Relaxed structures: Nb3SnC

In Nb3SnC, a fraction x of the Sn atoms was replaced by Ge. Every composition used one cell of 10 atoms with 2 of these sites, and the atoms and the lattice relaxed.

Nb3SnC (Cmcm), relaxed in MS-B86bl (VASP):
{"group": "Cmcm", "cell": {"a": 3.293, "b": 11.397, "c": 8.621}, "sites": [["C", "4a", 0, 0, 0], ["Nb", "4c", 0, 0.0331, 0.75], ["Nb", "8f", 0, 0.3781, 0.5447], ["Sn", "4c", 0, 0.2586, 0.25]]}

Nb6SnGeC2 (Amm2), relaxed in PBEsol (VASP):
{"group": "Amm2", "cell": {"a": 8.477, "b": 3.293, "c": 10.862}, "sites": [["C", "4c", 0.254, 0, 0.997], ["Ge", "2b", 0.5, 0, 0.7424], ["Nb", "2a", 0, 0, 0.9665], ["Nb", "2b", 0.5, 0, 0.0507], ["Nb", "4c", 0.2135, 0, 0.626], ["Nb", "4c", 0.3095, 0, 0.3695], ["Sn", "2a", 0, 0, 0.2555]]}

Nb6SnGeC2 (Amm2), relaxed in MS-B86bl (VASP):
{"group": "Amm2", "cell": {"a": 8.504, "b": 3.315, "c": 10.917}, "sites": [["C", "4c", 0.254, 0, 0.997], ["Ge", "2b", 0.5, 0, 0.7418], ["Nb", "2a", 0, 0, 0.9663], ["Nb", "2b", 0.5, 0, 0.051], ["Nb", "4c", 0.2131, 0, 0.6261], ["Nb", "4c", 0.3101, 0, 0.3696], ["Sn", "2a", 0, 0, 0.2556]]}

Nb3GeC (Cmcm), relaxed in PBEsol (VASP):
{"group": "Cmcm", "cell": {"a": 3.31, "b": 10.484, "c": 8.325}, "sites": [["C", "4a", 0, 0, 0], ["Ge", "4c", 0, 0.2545, 0.25], ["Nb", "4c", 0, 0.0513, 0.75], ["Nb", "8f", 0, 0.3669, 0.5519]]}

Nb3GeC (Cmcm), relaxed in MS-B86bl (VASP):
{"group": "Cmcm", "cell": {"a": 3.331, "b": 10.535, "c": 8.351}, "sites": [["C", "4a", 0, 0, 0], ["Ge", "4c", 0, 0.2545, 0.25], ["Nb", "4c", 0, 0.0517, 0.75], ["Nb", "8f", 0, 0.3668, 0.5521]]}
